Relaxed point defects in Sc3IrO6 (R-3)

Each is one defect in a periodic cell, named by the atoms that it adds and removes. Nearby atoms may have rearranged, and its site needn't be the most stable one. Unless it was free, the lattice is the bulk crystal's, which may come from another functional.

One interstitial Cu atom (CuIr8O48Sc24, charge -1), loosely relaxed in r2SCAN:
81
Lattice="0 0 -10.3668 -8.8506 5.1099 -3.4556 8.8506 5.1099 -3.4556" pbc="T T T"
O 0.613 8.758 -15.905
Sc -1.436 8.427 -15.288
O 2.655 7.771 -14.516
Ir 0.016 5.155 -13.793
Ir -8.838 5.11 -13.735
Cu 0.279 9.578 -13.396
O -1.22 8.52 -13.301
O -5.105 4.127 -13.154
O 3.64 4.186 -13.151
O 0.571 3.697 -12.454
Sc -3.564 5.575 -12.539
Sc 5.235 5.629 -12.523
Sc 2.302 8.033 -12.504
O -1.492 5.314 -12.433
O 7.34 5.336 -12.387
O 0.955 6.405 -12.404
Sc -6.566 4.755 -11.788
O -5.323 6.451 -11.836
O 3.492 6.452 -11.757
O -2.899 7.378 -11.778
Sc -1.34 3.365 -11.653
Sc 2.168 4.788 -11.718
Sc -0.819 7.215 -11.677
O 5.4 4.034 -11.185
O 2.593 2.707 -11.083
O -3.356 3.999 -11.065
O 0.648 8.724 -10.912
Ir 4.418 7.648 -10.369
Ir -4.395 7.653 -10.429
O -6.791 4.968 -9.789
O 1.798 4.936 -9.686
O -0.741 6.753 -9.654
O -1.03 3.578 -9.619
Sc 2.226 2.863 -9.064
Sc 5.71 4.166 -9.147
O -3.786 6.212 -9.095
O 4.978 6.191 -9.054
Sc -3.04 4.248 -9.048
O 2.878 7.857 -9.025
Sc 0.791 8.208 -8.979
O 0.941 1.204 -8.922
Ir 0.003 5.095 -8.635
O 3.8 3.956 -8.296
Sc 3.044 5.925 -8.254
Sc -5.718 6.002 -8.296
Sc -2.246 7.31 -8.264
O -2.882 2.329 -8.227
O -4.966 3.993 -8.247
Sc -0.802 2.05 -8.12
O -0.957 8.968 -8.138
O 0.758 3.46 -7.592
O 6.76 4.953 -7.629
O -1.804 5.229 -7.613
O 1.052 6.565 -7.6
O -2.688 7.429 -6.266
O -5.428 6.069 -6.222
O 3.405 6.163 -6.237
O -0.74 1.712 -6
O 2.951 2.839 -5.669
O -3.462 3.722 -5.553
O 5.395 3.725 -5.563
Sc -2.176 5.382 -5.599
Sc 6.78 5.387 -5.631
Sc 1.388 6.812 -5.58
Sc 0.819 3.157 -5.548
Ir -4.471 7.624 -5.225
Ir 4.466 7.609 -5.173
O -0.576 6.502 -4.879
Sc -5.217 4.565 -4.805
Sc 3.668 4.595 -4.807
O 1.565 4.93 -4.769
Sc -2.322 2.169 -4.722
O -0.959 3.931 -4.728
O -7.284 4.9 -4.69
Ir -0.153 0.473 -4.337
O 1.414 1.768 -4.168
O -3.656 5.998 -4.184
O 5.249 5.968 -4.165
O -2.584 2.352 -2.719
Sc 1.346 1.679 -2.146
O -0.569 1.455 -1.203

One interstitial Cu atom (CuIr8O48Sc24, charge -3), loosely relaxed in r2SCAN:
81
Lattice="0 0 -10.3668 -8.8506 5.1099 -3.4556 8.8506 5.1099 -3.4556" pbc="T T T"
O 0.557 8.775 -15.903
Sc -1.439 8.467 -15.208
O 2.646 7.8 -14.606
Ir 8.824 5.12 -13.746
Cu 0.011 10.164 -13.268
O -5.058 4.167 -13.177
O 3.629 4.215 -13.158
O -1.137 8.574 -13.224
Sc -3.583 5.632 -12.558
O 0.949 6.312 -12.632
O 0.562 3.703 -12.459
O -1.518 5.326 -12.517
O 7.26 5.333 -12.468
Sc 5.186 5.649 -12.531
Sc 2.239 8.124 -12.53
Ir 4.405 2.582 -12.104
Sc -6.605 4.775 -11.854
O -5.335 6.48 -11.863
O 3.447 6.493 -11.79
Sc -1.361 3.402 -11.73
Sc 2.142 4.834 -11.744
Sc -0.778 7.139 -11.713
O -2.896 7.436 -11.732
O 2.607 2.774 -11.084
O -3.376 4.047 -11.121
O 5.431 4.104 -11.105
O 0.9 8.028 -10.972
O -6.824 5.023 -9.914
O -1.061 3.699 -9.71
O 1.792 4.994 -9.707
O -0.9 6.762 -9.653
Sc 2.258 2.908 -9.085
Sc -3.088 4.326 -9.108
Sc 5.816 4.251 -9.059
O -3.885 6.245 -9.058
O 4.98 6.238 -9.104
O 0.945 1.257 -9.016
O 2.927 7.881 -8.986
Sc 0.796 8.272 -8.97
Ir -0.019 5.159 -8.672
O -2.941 2.383 -8.357
Sc -0.839 2.106 -8.315
O -4.966 4.012 -8.319
O 3.842 3.998 -8.315
Sc 3.057 5.957 -8.275
Sc -2.309 7.335 -8.256
Sc -5.894 5.966 -8.224
O -1.014 8.969 -8.115
O 0.778 3.513 -7.694
O -1.832 5.259 -7.642
O 6.795 5.264 -7.598
O 1.059 6.588 -7.604
Ir -8.146 4.926 -7.432
Ir -4.448 2.572 -6.964
Ir 4.406 2.553 -6.965
O -0.84 1.76 -6.349
O -5.446 6.212 -6.189
O 3.4 6.162 -6.246
O -2.67 7.465 -6.235
Sc 0.746 3.087 -5.663
O 2.868 2.785 -5.636
O -3.47 3.743 -5.595
O 5.345 3.75 -5.581
Sc -2.192 5.395 -5.631
Sc 6.73 5.409 -5.629
Sc 1.364 6.82 -5.594
Ir 4.471 7.635 -5.225
O -0.998 3.879 -4.866
O 1.516 4.893 -4.87
O -0.593 6.5 -4.898
Sc -2.242 2.142 -4.828
Sc -5.218 4.6 -4.834
Sc 3.607 4.584 -4.826
O -7.195 4.909 -4.482
O -3.645 6.04 -4.198
O 5.198 5.974 -4.195
O 0.985 1.834 -4.096
Ir -0.018 5.079 -3.522
O -2.556 2.412 -2.78
Sc 1.332 1.649 -2.105
O -0.618 1.464 -1.237

One interstitial Cu atom (CuIr8O48Sc24, charge -2, atomic moments summing to 0.9 μB), relaxed in r2SCAN:
81
Lattice="0 0 -10.3668 -8.8506 5.1099 -3.4556 8.8506 5.1099 -3.4556" pbc="T T T"
O 0.565 8.765 -15.907
Sc -1.432 8.457 -15.207
O 2.651 7.776 -14.616
Ir 8.826 5.115 -13.744
Cu 0.013 10.197 -13.315
O -5.07 4.167 -13.172
O 3.631 4.205 -13.16
O -1.118 8.579 -13.219
Sc -3.589 5.635 -12.553
O 0.955 6.324 -12.593
Sc 2.273 8.044 -12.602
O -1.518 5.335 -12.511
O 7.27 5.327 -12.458
Sc 5.198 5.628 -12.533
O 0.563 3.706 -12.449
Sc -6.609 4.776 -11.849
O -5.339 6.473 -11.846
O 3.454 6.478 -11.79
Sc -1.368 3.407 -11.72
Sc 2.153 4.813 -11.733
Sc -0.786 7.132 -11.725
O -2.887 7.446 -11.725
O 2.609 2.761 -11.075
O -3.384 4.049 -11.116
O 5.432 4.071 -11.104
O 0.908 8.185 -10.983
Ir 4.402 7.675 -10.415
O -6.834 4.965 -9.89
O -1.076 3.708 -9.705
O 1.803 4.994 -9.701
O -0.854 6.789 -9.668
Sc 2.265 2.908 -9.072
Sc -3.109 4.313 -9.097
Sc 5.838 4.262 -9.065
O 4.999 6.234 -9.099
O 0.948 1.255 -9.014
O -3.901 6.24 -9.044
O 2.918 7.885 -8.997
Sc 0.797 8.227 -8.943
Ir -0.016 5.159 -8.681
O -2.952 2.375 -8.362
Sc -0.844 2.11 -8.324
O -5.018 4.001 -8.297
O 3.863 3.995 -8.316
Sc 3.08 5.953 -8.276
Sc -2.307 7.334 -8.262
Sc -5.9 5.966 -8.245
O -1.005 8.961 -8.113
O 0.774 3.52 -7.697
O -1.832 5.265 -7.656
O 6.871 5.294 -7.604
O 1.065 6.579 -7.61
Ir -8.3 4.988 -7.433
Ir 4.409 2.551 -6.963
O -0.84 1.781 -6.351
O -5.48 6.194 -6.206
O 3.406 6.158 -6.249
O -2.673 7.464 -6.242
Sc 0.743 3.104 -5.68
O 2.859 2.774 -5.639
O -3.473 3.75 -5.603
O 5.355 3.754 -5.591
Sc -2.194 5.402 -5.639
Sc 6.735 5.418 -5.616
Sc 1.362 6.808 -5.605
Ir 4.475 7.632 -5.227
O -0.988 3.895 -4.851
O 1.52 4.891 -4.86
O -0.592 6.497 -4.894
Sc -2.242 2.172 -4.828
Sc -5.213 4.599 -4.822
Sc 3.614 4.581 -4.828
O -7.215 4.893 -4.52
O -3.65 6.033 -4.198
O 5.197 5.974 -4.193
O 0.972 1.825 -4.088
Ir -0.01 5.089 -3.509
O -2.556 2.414 -2.778
Sc 1.33 1.667 -2.076
Ir 4.397 2.566 -1.747
O -0.62 1.471 -1.218

One interstitial Cu atom (CuIr8O48Sc24, atomic moments summing to 1 μB), loosely relaxed in r2SCAN:
81
Lattice="0 0 -10.3668 -8.8506 5.1099 -3.4556 8.8506 5.1099 -3.4556" pbc="T T T"
O 0.594 8.788 -15.841
Sc -1.478 8.408 -15.291
O 2.678 7.783 -14.526
Ir 0.015 5.153 -13.801
Ir -8.836 5.107 -13.729
Cu 0.275 9.52 -13.544
O -1.236 8.503 -13.288
O 3.632 4.193 -13.141
O 0.579 3.698 -12.46
Sc -3.558 5.591 -12.543
Sc 5.228 5.63 -12.511
Sc 2.316 8.026 -12.511
O -1.491 5.316 -12.437
O 7.334 5.32 -12.39
O 0.961 6.405 -12.424
Sc -6.532 4.767 -11.793
O -5.316 6.458 -11.828
Sc -1.332 3.367 -11.656
Sc 2.166 4.801 -11.705
O 3.491 6.456 -11.747
Sc -0.819 7.178 -11.683
O -2.901 7.4 -11.739
O 5.389 4.034 -11.162
O 2.602 2.72 -11.064
O -3.345 4.005 -11.076
O 0.685 8.723 -10.916
Ir -4.41 7.654 -10.408
Ir 4.421 7.65 -10.367
O -6.804 4.964 -9.784
O 1.806 4.943 -9.673
O -0.729 6.757 -9.659
O -1.019 3.578 -9.626
Sc -3.034 4.243 -9.056
Sc 5.707 4.182 -9.136
O -3.795 6.207 -9.087
Sc 2.229 2.875 -9.045
O 4.984 6.197 -9.047
O 2.885 7.865 -9.018
Sc 0.8 8.198 -8.957
O 0.949 1.203 -8.924
Ir 0.007 5.098 -8.634
O 3.809 3.965 -8.276
Sc -5.704 5.987 -8.293
Sc -2.246 7.307 -8.274
O -2.882 2.33 -8.231
O -4.965 3.994 -8.244
Sc 3.051 5.935 -8.242
Sc -0.805 2.043 -8.14
O -0.957 8.973 -8.145
O 0.748 3.46 -7.585
O 6.794 5.032 -7.61
O -1.802 5.232 -7.623
O 1.048 6.575 -7.587
O -2.705 7.423 -6.281
O -5.453 6.097 -6.23
O 3.406 6.165 -6.225
O -0.758 1.69 -6.017
O 2.924 2.816 -5.622
Sc 0.816 3.159 -5.56
O -3.463 3.735 -5.561
O 5.386 3.729 -5.557
Sc -2.171 5.385 -5.612
Sc 6.741 5.391 -5.577
Sc 1.386 6.821 -5.568
Ir -4.474 7.632 -5.224
Ir 4.481 7.613 -5.183
O -0.582 6.502 -4.884
Sc -5.211 4.575 -4.807
Sc 3.656 4.595 -4.796
O 1.556 4.93 -4.777
Sc -2.321 2.206 -4.741
O -0.956 3.918 -4.733
O -7.282 4.908 -4.69
Ir -0.128 0.347 -4.474
O -3.653 6.008 -4.19
O 5.243 5.974 -4.155
O 1.291 1.697 -4.148
O -5.086 4.132 -2.795
O -2.555 2.345 -2.728
Sc 1.387 1.703 -2.095
O -0.552 1.434 -1.241

One interstitial Cu atom (CuIr8O48Sc24, charge +2, atomic moments summing to 1 μB), relaxed in r2SCAN:
81
Lattice="0 0 -10.3668 -8.8506 5.1099 -3.4556 8.8506 5.1099 -3.4556" pbc="T T T"
O 0.592 8.769 -15.924
Ir 4.397 7.669 -15.525
Sc -1.541 8.528 -15.276
O 2.576 7.841 -14.41
Cu 0.568 7.966 -13.924
Ir -0.002 5.114 -13.818
O -5.189 4.215 -13.095
O 3.648 4.217 -13.113
O -1.022 8.749 -13.143
O 0.567 3.69 -12.48
O 7.298 5.34 -12.485
Sc -3.605 5.628 -12.497
Sc 5.207 5.663 -12.496
O 0.947 6.387 -12.494
O -1.512 5.326 -12.442
Sc 2.409 8.04 -12.28
Ir 4.402 2.572 -12.075
Sc -1.379 3.386 -11.67
Sc -6.632 4.824 -11.664
Sc 2.163 4.773 -11.687
O -5.352 6.469 -11.707
O -2.883 7.471 -11.716
O 3.496 6.42 -11.621
Sc -0.822 7.144 -11.612
O 2.602 2.734 -11.056
O -3.396 4.033 -11.058
O 5.454 4.071 -11.061
O 0.785 8.594 -11.026
Ir 0.005 0.003 -10.339
O -1.039 3.615 -9.66
O 1.802 4.95 -9.668
O -6.989 4.987 -9.606
O -0.751 6.756 -9.642
O -3.83 6.254 -9.052
O 0.953 1.209 -8.994
Sc 2.251 2.891 -9.035
Sc -3.015 4.296 -9.042
Sc 5.794 4.29 -9.034
O 5.027 6.24 -8.997
O 2.915 7.898 -8.983
Sc 0.817 8.202 -9.012
Ir 0.003 5.098 -8.641
O 3.856 3.996 -8.263
Sc 3.072 5.945 -8.263
Sc -2.254 7.343 -8.251
Sc -0.8 2.052 -8.212
O -2.893 2.365 -8.237
O -4.911 4.067 -8.15
Sc -5.757 6.007 -8.202
O -0.948 9.005 -8.223
O 1.05 6.577 -7.652
O 0.763 3.464 -7.607
O -1.79 5.283 -7.603
O 7.066 5.273 -7.599
Ir -4.392 2.569 -6.86
Ir 4.436 2.579 -6.915
O -0.752 1.646 -6.19
O -5.48 6.206 -6.176
O 3.39 6.186 -6.222
O -2.682 7.477 -6.249
Sc 1.421 6.777 -5.698
O 2.908 2.793 -5.562
Sc 0.812 3.067 -5.588
O 5.375 3.789 -5.568
Sc -2.172 5.422 -5.588
Sc 6.675 5.437 -5.571
O -3.462 3.781 -5.529
Ir 0.023 0.018 -5.16
O -0.938 3.892 -4.774
Sc -5.224 4.622 -4.75
Sc 3.625 4.609 -4.765
O -7.317 4.911 -4.766
O 1.52 4.914 -4.815
O -0.58 6.562 -4.813
Sc -2.238 2.231 -4.744
O 1.045 1.489 -4.143
O -3.655 6.038 -4.148
O 5.175 6.03 -4.145
O -2.658 2.392 -2.723
Sc 1.364 1.723 -2.117
O -0.578 1.424 -1.321

One interstitial Cu atom (CuIr18O108Sc54, charge +1), relaxed in r2SCAN:
181
Lattice="4.4253 -7.6649 10.3668 -8.8506 0 10.3668 -4.4253 -7.6649 -10.3668" pbc="T T T"
Ir -4.409 -7.664 -5.162
O -6.232 -7.523 -4.159
O -3.646 -9.309 -4.106
O -3.38 -6.18 -4.147
O -1.517 -10.019 -2.07
Sc -3.619 -9.71 -2.077
O -7.907 -9.006 -2.091
Sc -6.602 -7.345 -2.126
Sc -3.072 -5.965 -2.122
O -3.855 -4.002 -2.113
Sc -2.256 -2.897 -1.379
O -0.943 -1.231 -1.352
O -0.578 -13.917 -1.339
Sc -1.369 -11.953 -1.302
Sc -6.696 -10.544 -1.293
O -5.385 -8.89 -1.333
Sc -9.654 -8.178 -1.306
Sc -0.8 -8.179 -1.311
O -11.749 -7.886 -1.331
O -2.898 -7.883 -1.327
O -5.015 -6.246 -1.341
Sc -5.801 -4.279 -1.322
O -3.384 -11.302 -0.676
O -8.085 -6.768 -0.685
O -1.808 -4.956 -0.717
Ir -4.434 -7.673 0.017
Ir -0.002 -0.018 0.015
O -2.668 -2.737 0.64
O -1.043 -11.715 0.717
O -7.09 -10.377 0.728
O -9.635 -8.583 0.725
O -0.766 -8.574 0.71
O -5.468 -4.041 0.703
Sc -3.06 -11.058 1.344
Sc -8.049 -7.16 1.337
Sc -2.189 -4.805 1.297
O -3.85 -9.098 1.373
O -5.961 -7.463 1.373
O -12.333 -6.474 1.383
O -3.479 -6.456 1.362
Ir -0.002 -10.224 1.737
Ir -4.442 -2.55 1.722
Ir -8.885 -10.229 1.761
O -0.592 -3.681 2.043
Sc -1.521 -1.688 1.995
Sc -0.804 -13.287 2.145
O -2.899 -12.98 2.121
O -5.018 -11.348 2.106
Sc -5.801 -9.39 2.146
Sc -2.254 -8 2.142
O -9.798 -6.328 2.111
O -0.947 -6.32 2.101
Sc -5.232 -5.624 2.133
O -7.322 -5.325 2.099
Sc -11.086 -7.984 2.169
O -3.657 -4.196 2.742
O -3.411 -1.041 2.747
O -8.098 -11.87 2.772
O 0.76 -11.872 2.762
O -1.809 -10.063 2.766
O -7.829 -8.748 2.776
O 1.038 -8.734 2.759
O -6.236 -2.394 2.757
O -10.716 -10.082 2.861
Cu 0.513 -2.414 3.382
Ir -4.431 -12.771 3.47
Ir -8.844 -5.104 3.455
Ir -0.002 -5.116 3.452
O -1.042 -1.489 4.127
O -0.757 -13.699 4.166
O -5.455 -9.155 4.161
O -11.417 -7.809 4.215
O -2.608 -7.822 4.161
O -5.18 -6.02 4.155
O -3.844 -14.202 4.819
O -5.951 -12.564 4.828
Sc -8.033 -12.274 4.792
Sc 0.805 -12.263 4.786
O -3.473 -11.56 4.82
Sc -2.168 -9.894 4.788
Sc -7.441 -8.49 4.79
Sc 1.367 -8.504 4.778
O -8.245 -6.53 4.801
O 0.581 -6.526 4.806
O -10.373 -4.88 4.809
O -1.515 -4.891 4.823
Sc -3.617 -4.602 4.768
O -7.893 -3.888 4.808
Sc -6.591 -2.227 4.777
Sc -3.071 -0.828 4.781
O 0.951 -3.888 4.857
Sc -10.885 -9.865 4.981
Ir -4.414 -7.664 5.188
O -5.359 -3.769 5.548
Sc -5.794 -14.494 5.598
Sc -2.25 -13.103 5.594
O -9.762 -11.483 5.627
O -0.947 -11.441 5.557
Sc -5.22 -10.734 5.601
O -7.315 -10.429 5.574
O 1.528 -10.428 5.554
O -0.578 -8.786 5.562
O -9.348 -8.733 5.65
Sc -10.182 -6.781 5.607
Sc -1.37 -6.829 5.596
Sc 2.184 -5.459 5.609
Sc -6.665 -5.431 5.584
Sc -9.648 -3.055 5.57
O -2.89 -2.763 5.551
O -4.999 -1.124 5.554
Sc -0.83 -3.082 5.677
O -7.804 -13.851 6.224
O -3.654 -9.31 6.219
O -6.216 -7.501 6.222
O 2.612 -7.511 6.219
O -3.378 -6.173 6.213
O -8.078 -1.639 6.202
Ir -0.001 -10.223 6.91
Ir -4.416 -2.552 6.907
Ir -8.823 -10.228 6.954
O -5.468 -14.276 7.623
O -2.619 -12.946 7.614
O -5.185 -11.139 7.621
O -9.904 -6.603 7.629
O -1.039 -6.6 7.618
O -7.038 -5.278 7.602
O 1.804 -5.281 7.63
O -9.605 -3.47 7.587
O -0.772 -3.465 7.656
Sc -7.478 -13.623 8.248
Sc -3.62 -9.713 8.242
Sc -6.589 -7.345 8.243
Sc 2.253 -7.348 8.246
Sc -3.045 -5.953 8.241
Sc -8.042 -2.033 8.212
O -8.266 -11.665 8.294
O -1.527 -10.017 8.268
O -7.891 -9.008 8.297
O 0.947 -9.004 8.26
O -3.828 -3.986 8.252
O -5.944 -2.334 8.255
Ir -4.424 -12.787 8.649
Ir -8.85 -5.118 8.623
Ir -0.004 -5.117 8.658
O -5.367 -8.889 9.02
Sc -0.805 -8.188 9.042
O -2.896 -7.881 9.017
O -4.997 -6.237 9.007
Sc -5.77 -4.28 8.994
Sc -6.665 -10.559 9.062
O -7.79 -3.63 9.609
O -6.229 -12.63 9.682
O -3.385 -11.296 9.671
O -8.084 -6.753 9.668
O 0.759 -6.763 9.669
O -1.813 -4.947 9.687
Ir -4.426 -7.665 10.37
O -5.456 -4.053 11.042
O -7.046 -10.387 11.076
O -0.782 -8.564 11.071
Sc -7.428 -3.444 11.571
Sc -6.602 -12.454 11.701
Sc -3.064 -11.059 11.693
O -3.852 -9.096 11.724
O -5.957 -7.454 11.725
O 2.864 -7.438 11.695
Sc -8.048 -7.163 11.689
Sc 0.761 -7.108 11.687
O -3.488 -6.446 11.73
Sc -2.189 -4.784 11.705
O -8.263 -1.462 11.735
O -7.331 -5.314 12.449
O -5.012 -11.347 12.467
Sc -5.798 -9.384 12.498
Sc -2.269 -7.991 12.504
O -0.971 -6.318 12.486
Sc -5.231 -5.629 12.509
O -5.469 -9.141 14.518
O -2.618 -7.821 14.529
O -5.196 -6.017 14.529
Ir -4.427 -7.661 15.553

One interstitial Mg atom (Ir8MgO48Sc24, charge +2), loosely relaxed in r2SCAN:
81
Lattice="0 0 -10.3668 -8.8506 5.1099 -3.4556 8.8506 5.1099 -3.4556" pbc="T T T"
O 0.562 8.841 -15.725
Sc -1.572 8.311 -15.231
O 2.677 7.818 -14.523
O -1.003 8.82 -13.169
O 3.643 4.205 -13.112
Sc -3.546 5.662 -12.583
O 0.59 3.68 -12.489
O -1.502 5.353 -12.494
Sc 5.215 5.63 -12.469
O 0.939 6.336 -12.505
Sc 2.254 7.968 -12.499
O 7.374 5.315 -12.271
Sc -1.358 3.412 -11.751
Sc -6.41 4.703 -11.777
O -5.319 6.436 -11.769
Sc 2.158 4.785 -11.684
O 3.47 6.445 -11.735
Sc -0.784 7.178 -11.692
O -2.869 7.476 -11.749
O 5.431 3.994 -11.069
O -3.391 4.069 -11.14
O 2.602 2.712 -11.028
O 0.792 8.558 -11.021
Ir 0 0.002 -10.255
O -1.054 3.747 -9.751
O -7.136 4.946 -9.712
O 1.819 4.968 -9.655
O -0.765 6.793 -9.682
Sc -3.13 4.319 -9.13
Sc 2.267 2.893 -9.012
Sc 5.771 4.287 -9.045
O -3.883 6.244 -9.042
O 5.014 6.243 -9.049
O 2.892 7.873 -9.033
Sc 0.799 8.188 -8.989
O 0.913 1.183 -8.817
Ir 0.005 5.164 -8.655
Sc -0.868 2.325 -8.315
O -2.917 2.399 -8.317
O -5.038 4.002 -8.291
O 3.847 3.996 -8.28
Sc -2.274 7.338 -8.295
Sc -5.822 5.956 -8.237
Sc 3.063 5.963 -8.228
O -0.949 9.007 -8.17
O -1.828 5.246 -7.682
O 0.744 3.524 -7.608
O 7.01 5.256 -7.566
O 1.046 6.613 -7.574
Mg 0.001 0.004 -7.406
Ir -4.438 2.562 -6.94
Ir 4.436 2.564 -6.94
O -0.714 1.572 -6.259
O -2.716 7.438 -6.296
O -5.5 6.163 -6.225
O 3.387 6.164 -6.199
Sc -2.174 5.353 -5.672
O 2.898 2.757 -5.592
Sc 0.826 3.082 -5.585
O -3.464 3.738 -5.587
O 5.372 3.782 -5.58
Sc 1.369 6.811 -5.558
Sc 6.692 5.436 -5.534
Ir 4.468 7.634 -5.201
Ir -0.002 0.002 -4.999
O -0.617 6.499 -4.858
Sc -2.245 2.202 -4.781
O -0.945 3.858 -4.833
Sc -5.217 4.584 -4.841
Sc 3.632 4.588 -4.773
O 1.535 4.894 -4.824
O -7.326 4.896 -4.716
O -3.631 6.014 -4.226
O 1.045 1.521 -4.11
O 5.204 6.008 -4.119
Ir 0.002 5.099 -3.483
O -2.585 2.379 -2.77
O -5.082 4.15 -2.841
Sc 1.362 1.71 -2.078
Ir 4.377 2.535 -1.745
O -0.574 1.43 -1.261

One interstitial Mg atom (Ir8MgO48Sc24), loosely relaxed in r2SCAN:
81
Lattice="0 0 -10.3668 -8.8506 5.1099 -3.4556 8.8506 5.1099 -3.4556" pbc="T T T"
O 0.561 8.816 -15.683
Sc -1.505 8.358 -15.236
O 2.717 7.767 -14.6
Ir 8.835 5.115 -13.591
O 3.625 4.196 -13.171
O -1.096 8.655 -13.243
Sc -3.572 5.649 -12.589
O 0.969 6.321 -12.571
Sc 2.346 7.946 -12.595
O 0.557 3.69 -12.501
O -1.517 5.353 -12.54
Sc 5.234 5.606 -12.51
O 7.366 5.322 -12.17
Sc -6.493 4.726 -11.805
O -5.323 6.448 -11.828
O 3.499 6.413 -11.764
Sc -0.781 7.134 -11.751
Sc -1.369 3.42 -11.74
Sc 2.154 4.763 -11.727
O -2.876 7.475 -11.731
O 2.528 2.698 -11.062
O 5.389 3.977 -11.108
O -3.384 4.065 -11.141
O 1.023 8.258 -10.961
Ir 0.23 9.974 -10.933
Ir 4.421 7.659 -10.413
O -1.068 3.802 -9.75
O -6.95 4.896 -9.825
O 1.826 4.997 -9.696
O -0.824 6.85 -9.696
Sc -3.124 4.343 -9.128
Sc 5.829 4.269 -9.102
O 5.048 6.226 -9.062
Sc 2.263 2.896 -9.044
O -3.942 6.255 -9.032
O 2.93 7.886 -8.998
Sc 0.79 8.201 -8.901
O 0.924 1.181 -8.744
Ir 0.005 5.212 -8.694
Sc -0.86 2.254 -8.364
O -2.953 2.401 -8.402
O -5.021 3.994 -8.279
O 3.875 3.984 -8.341
Sc -5.915 5.94 -8.29
Sc 3.095 5.957 -8.268
Sc -2.309 7.36 -8.29
O -0.987 8.97 -8.001
O 0.773 3.579 -7.702
O -1.827 5.298 -7.701
O 7.123 5.412 -7.669
O 1.082 6.601 -7.572
Ir 4.412 2.559 -6.971
Mg -0.014 0.036 -6.776
O -0.8 1.797 -6.399
O -5.611 6.159 -6.256
O -2.763 7.458 -6.281
O 3.43 6.146 -6.239
Sc 0.75 3.13 -5.67
O 5.403 3.796 -5.667
Sc -2.223 5.408 -5.697
O 2.847 2.751 -5.626
O -3.489 3.777 -5.635
Sc 6.798 5.431 -5.602
Sc 1.379 6.811 -5.572
Ir 4.517 7.608 -5.231
Sc -2.199 2.251 -4.861
O -0.987 3.945 -4.88
O 1.545 4.905 -4.854
O -0.612 6.492 -4.928
Sc -5.237 4.602 -4.822
Sc 3.649 4.574 -4.834
O -7.295 4.885 -4.53
O -3.685 6.027 -4.226
O 5.254 5.96 -4.165
O 0.775 1.717 -4.14
Ir -0.002 5.108 -3.526
O -2.524 2.379 -2.793
O -5.047 4.134 -2.827
Sc 1.26 1.647 -2.118
Ir 4.314 2.529 -1.769
O -0.612 1.462 -1.118

One interstitial Mg atom (Ir8MgO48Sc24, charge -2), loosely relaxed in r2SCAN:
81
Lattice="0 0 -10.3668 -8.8506 5.1099 -3.4556 8.8506 5.1099 -3.4556" pbc="T T T"
O 0.548 8.797 -15.816
Sc -1.471 8.423 -15.233
O 2.683 7.803 -14.596
Ir 8.821 5.121 -13.698
O -1.105 8.632 -13.251
O 3.634 4.216 -13.162
Sc -3.58 5.63 -12.578
O 0.952 6.314 -12.638
O 0.564 3.707 -12.469
O -1.515 5.334 -12.531
Sc 5.213 5.642 -12.533
Sc 2.276 8.069 -12.517
O 7.311 5.339 -12.339
Sc -6.574 4.763 -11.854
O -5.335 6.468 -11.858
O 3.468 6.47 -11.795
O -2.892 7.435 -11.752
Sc -1.363 3.401 -11.748
Sc 2.147 4.827 -11.74
Sc -0.775 7.149 -11.722
O 2.594 2.765 -11.071
O -3.369 4.047 -11.142
O 5.42 4.074 -11.113
O 0.925 8.011 -10.955
O -6.941 4.985 -9.915
O -1.056 3.737 -9.737
O 1.792 4.997 -9.704
Mg 8.809 5.123 -9.696
O -0.905 6.774 -9.664
Sc 2.247 2.905 -9.07
Sc 5.768 4.241 -9.07
Sc -3.093 4.341 -9.133
O 4.97 6.236 -9.121
O -3.895 6.251 -9.066
O 2.919 7.87 -8.989
O 0.927 1.246 -8.937
Sc 0.777 8.201 -8.944
Ir -0.018 5.176 -8.676
O -2.946 2.4 -8.374
Sc -0.849 2.181 -8.341
O -4.969 4.022 -8.337
O 3.828 3.996 -8.316
Sc 3.056 5.956 -8.264
Sc -2.318 7.342 -8.267
Sc -5.896 5.965 -8.239
O -1.003 8.968 -8.086
O 0.771 3.543 -7.681
O -1.835 5.261 -7.658
O 6.831 5.266 -7.668
O 1.059 6.582 -7.572
Ir -8.114 4.901 -7.383
Ir -4.456 2.575 -6.974
Ir 4.41 2.555 -6.976
O -0.815 1.756 -6.367
O -2.702 7.457 -6.256
O -5.472 6.205 -6.203
O 3.408 6.159 -6.241
Sc -2.209 5.387 -5.651
Sc 6.773 5.402 -5.668
O 2.875 2.787 -5.643
Sc 0.764 3.136 -5.64
O -3.485 3.745 -5.609
O 5.367 3.763 -5.617
Sc 1.373 6.828 -5.566
Ir 4.492 7.622 -5.232
O -1.008 3.883 -4.869
O 1.539 4.909 -4.853
O -0.603 6.491 -4.913
Sc -2.257 2.156 -4.845
Sc -5.241 4.592 -4.845
Sc 3.637 4.588 -4.829
O -7.247 4.9 -4.521
O -3.661 6.033 -4.213
O 5.244 5.966 -4.197
O 0.986 1.815 -4.108
Ir -0.016 5.082 -3.528
O -2.541 2.387 -2.802
O -5.061 4.148 -2.826
Sc 1.334 1.682 -2.1
Ir 4.384 2.571 -1.747
O -0.606 1.458 -1.215
